Relaxed structures: Hf4Pt2In5

Biaxial strain was applied to Hf4Pt2In5 in the (001) plane. Positive strain is tensile. Indices refer to the conventional cell of the ordered crystal (P2/m). The atoms and the rest of the lattice relaxed, so that the only stress is the imposed one.

Hf4Pt2In5 (P2/m), unstable to distortion according to a learned potential, relaxed in PBEsol (VASP):
{"group": "P2/m", "cell": {"a": 7.496, "b": 3.267, "c": 9.239, "beta": 93.9}, "sites": [["Hf", "2m", 0.2798, 0, 0.5678], ["Hf", "2m", 0.3086, 0, 0.1419], ["In", "1b", 0, 0.5, 0], ["In", "2n", 0.0352, 0.5, 0.3286], ["In", "2n", 0.3425, 0.5, 0.8619], ["Pt", "2n", 0.4199, 0.5, 0.3632]]}

Hf4Pt2In5 (P2/m), -0.75% biaxial strain in the (001) plane, relaxed in r2SCAN (VASP):
{"group": "P2/m", "cell": {"a": 7.5, "b": 3.28, "c": 9.333, "beta": 93.94}, "sites": [["Hf", "2m", 0.2802, 0, 0.567], ["Hf", "2m", 0.309, 0, 0.1419], ["In", "1b", 0, 0.5, 0], ["In", "2n", 0.0342, 0.5, 0.3284], ["In", "2n", 0.3425, 0.5, 0.8619], ["Pt", "2n", 0.4193, 0.5, 0.3631]]}

Hf4Pt2In5 (P2/m), -0.75% biaxial strain in the (001) plane, relaxed in PBEsol (VASP):
{"group": "P2/m", "cell": {"a": 7.44, "b": 3.243, "c": 9.307, "beta": 94.13}, "sites": [["Hf", "2m", 0.2765, 0, 0.5653], ["Hf", "2m", 0.312, 0, 0.1401], ["In", "1b", 0, 0.5, 0], ["In", "2n", 0.0361, 0.5, 0.3261], ["In", "2n", 0.3388, 0.5, 0.8597], ["Pt", "2n", 0.4216, 0.5, 0.3629]]}

Hf4Pt2In5 (P2/m), -1.5% biaxial strain in the (001) plane, relaxed in r2SCAN (VASP):
{"group": "P2/m", "cell": {"a": 7.443, "b": 3.256, "c": 9.403, "beta": 94.2}, "sites": [["Hf", "2m", 0.2766, 0, 0.5643], ["Hf", "2m", 0.3123, 0, 0.1402], ["In", "1b", 0, 0.5, 0], ["In", "2n", 0.0351, 0.5, 0.3259], ["In", "2n", 0.3389, 0.5, 0.8598], ["Pt", "2n", 0.4211, 0.5, 0.3627]]}

Hf4Pt2In5 (P2/m), -1.5% biaxial strain in the (001) plane, relaxed in PBEsol (VASP):
{"group": "P2/m", "cell": {"a": 7.383, "b": 3.218, "c": 9.375, "beta": 94.33}, "sites": [["Hf", "2m", 0.2731, 0, 0.563], ["Hf", "2m", 0.315, 0, 0.1385], ["In", "1b", 0, 0.5, 0], ["In", "2n", 0.0372, 0.5, 0.3236], ["In", "2n", 0.3354, 0.5, 0.8576], ["Pt", "2n", 0.4232, 0.5, 0.3627]]}

Hf4Pt2In5 (P2/m), -2.25% biaxial strain in the (001) plane, relaxed in r2SCAN (VASP):
{"group": "P2/m", "cell": {"a": 7.386, "b": 3.231, "c": 9.474, "beta": 94.38}, "sites": [["Hf", "2m", 0.273, 0, 0.5617], ["Hf", "2m", 0.3153, 0, 0.1386], ["In", "1b", 0, 0.5, 0], ["In", "2n", 0.036, 0.5, 0.3232], ["In", "2n", 0.3355, 0.5, 0.8577], ["Pt", "2n", 0.4228, 0.5, 0.3625]]}

Hf4Pt2In5 (P2/m), -2.25% biaxial strain in the (001) plane, relaxed in PBEsol (VASP):
{"group": "P2/m", "cell": {"a": 7.327, "b": 3.194, "c": 9.44, "beta": 94.41}, "sites": [["Hf", "2m", 0.2704, 0, 0.5611], ["Hf", "2m", 0.3171, 0, 0.1371], ["In", "1b", 0, 0.5, 0], ["In", "2n", 0.0381, 0.5, 0.3214], ["In", "2n", 0.3329, 0.5, 0.8561], ["Pt", "2n", 0.4246, 0.5, 0.3627]]}

Hf4Pt2In5 (P2/m), -2.25% biaxial strain in the (001) plane, other dimensions held, relaxed in r2SCAN (VASP):
{"group": "P2/m", "cell": {"a": 7.386, "b": 3.231, "c": 9.271, "beta": 93.66}, "sites": [["Hf", "2m", 0.2735, 0, 0.5643], ["Hf", "2m", 0.3139, 0, 0.1378], ["In", "1b", 0, 0.5, 0], ["In", "2n", 0.0369, 0.5, 0.3248], ["In", "2n", 0.3367, 0.5, 0.8585], ["Pt", "2n", 0.4218, 0.5, 0.3622]]}

Hf4Pt2In5 (P2/m), -2.25% biaxial strain in the (001) plane, other dimensions held, relaxed in PBEsol (VASP):
{"group": "P2/m", "cell": {"a": 7.327, "b": 3.194, "c": 9.239, "beta": 93.81}, "sites": [["Hf", "2m", 0.2703, 0, 0.5631], ["Hf", "2m", 0.3165, 0, 0.1362], ["In", "1b", 0, 0.5, 0], ["In", "2n", 0.039, 0.5, 0.3226], ["In", "2n", 0.3333, 0.5, 0.8564], ["Pt", "2n", 0.4238, 0.5, 0.3623]]}
